Relaxed structures: CsKCdPb

In CsKCdPb, every Cd atom was replaced by Zn or Hg. Each began in the structure of CsKCdPb, and the atoms and the lattice relaxed within its symmetry.

CsKCdPb (Ama2), relaxed in PBEsol (VASP):
{"group": "Ama2", "cell": {"a": 6.719, "b": 8.707, "c": 11.433}, "sites": [["Cd", "4a", 0, 0, 0.3177], ["Cs", "4b", 0.25, 0.349, 0.4991], ["K", "4b", 0.25, 0.3544, 0.1567], ["Pb", "4b", 0.25, 0.2375, 0.8361]]}

CsKCdPb (Ama2), relaxed in HSE06 (VASP):
{"group": "Ama2", "cell": {"a": 6.931, "b": 8.862, "c": 11.667}, "sites": [["Cd", "4a", 0, 0, 0.3195], ["Cs", "4b", 0.25, 0.3495, 0.4982], ["K", "4b", 0.25, 0.3574, 0.1558], ["Pb", "4b", 0.25, 0.2433, 0.836]]}

CsKZnPb (Ama2), relaxed in HSE06 (VASP):
{"group": "Ama2", "cell": {"a": 6.888, "b": 8.447, "c": 11.646}, "sites": [["Cs", "4b", 0.25, 0.3409, 0.4959], ["K", "4b", 0.25, 0.3501, 0.1603], ["Pb", "4b", 0.25, 0.2574, 0.8356], ["Zn", "4a", 0, 0, 0.3178]]}

CsKHgPb (Ama2), relaxed in r2SCAN (GPAW):
{"group": "Ama2", "cell": {"a": 7.086, "b": 8.53, "c": 11.532}, "sites": [["Cs", "4b", 0.25, 0.3337, 0.4978], ["Hg", "4a", 0, 0, 0.3129], ["K", "4b", 0.25, 0.3452, 0.1612], ["Pb", "4b", 0.25, 0.2381, 0.8377]]}

CsKHgPb (Ama2), relaxed in HSE06 (VASP):
{"group": "Ama2", "cell": {"a": 7.168, "b": 8.604, "c": 11.643}, "sites": [["Cs", "4b", 0.25, 0.3362, 0.4982], ["Hg", "4a", 0, 0, 0.316], ["K", "4b", 0.25, 0.349, 0.1579], ["Pb", "4b", 0.25, 0.2408, 0.8375]]}

CsKZnPb (Ama2), held on the lattice of CsKCdPb, relaxed in PBEsol (VASP):
{"group": "Ama2", "cell": {"a": 6.72, "b": 8.705, "c": 11.434}, "sites": [["Cs", "4b", 0.25, 0.3463, 0.4955], ["K", "4b", 0.25, 0.3483, 0.1587], ["Pb", "4b", 0.25, 0.2611, 0.8364], ["Zn", "4a", 0, 0, 0.319]]}

CsKZnPb (Ama2), held on the lattice of CsKCdPb, relaxed in HSE06 (VASP):
{"group": "Ama2", "cell": {"a": 6.929, "b": 8.864, "c": 11.664}, "sites": [["Cs", "4b", 0.25, 0.3465, 0.4951], ["K", "4b", 0.25, 0.3513, 0.1571], ["Pb", "4b", 0.25, 0.2658, 0.8366], ["Zn", "4a", 0, 0, 0.3208]]}
